Relaxed structures: LaOI on PbFI

In the stack, the two sheets are strained by up to about 3% to share a cell.

The stack (F10I20La10O10Pb10), relaxed in r2SCAN+rVV10:
60
Lattice="9.2926 0 0 0 9.2926 0 0 0 30.129" pbc="T T F"
I 7.434 0.93 6.984
I 3.717 2.788 6.984
I 0 4.646 6.985
I 5.576 6.505 6.984
I 1.859 8.363 6.984
Pb 4.647 0 8.603
Pb 0.929 1.86 8.603
Pb 6.506 3.717 8.604
Pb 2.787 5.576 8.603
Pb 8.363 7.433 8.603
F 0.001 0 10.064
F 2.79 0.93 10.066
F 5.575 1.856 10.065
F 8.36 2.786 10.059
F 1.861 3.713 10.061
F 4.645 4.646 10.064
F 7.433 5.58 10.058
F 0.934 6.507 10.061
F 3.715 7.437 10.066
F 6.502 8.363 10.064
Pb 7.435 0.929 11.522
Pb 3.716 2.788 11.522
Pb 0.001 4.647 11.524
Pb 5.575 6.505 11.522
Pb 1.859 8.362 11.522
I 0.912 1.863 13.136
I 6.514 3.733 13.11
I 2.782 5.565 13.141
I 8.373 7.42 13.123
I 4.649 0.004 13.177
I 0.305 4.815 16.935
I 2.179 1.091 16.977
I 5.873 2.945 16.996
I 4.039 6.68 16.966
I 7.738 8.551 16.981
La 4.956 0.17 18.86
La 8.674 2.029 18.86
La 3.098 3.886 18.858
La 6.815 5.746 18.857
La 1.239 7.604 18.857
O 0.311 0.169 20.042
O 6.816 1.1 20.047
O 4.025 2.029 20.046
O 1.239 2.961 20.042
O 7.746 3.889 20.04
O 4.957 4.816 20.041
O 2.167 5.744 20.039
O 8.674 6.673 20.037
O 5.887 7.603 20.044
O 3.097 8.531 20.044
La 2.169 1.099 21.226
La 5.886 2.958 21.226
La 0.31 4.817 21.227
La 4.027 6.675 21.225
La 7.744 8.533 21.225
I 4.957 0.17 23.117
I 8.674 2.029 23.116
I 3.098 3.887 23.117
I 6.815 5.746 23.116
I 1.239 7.604 23.116
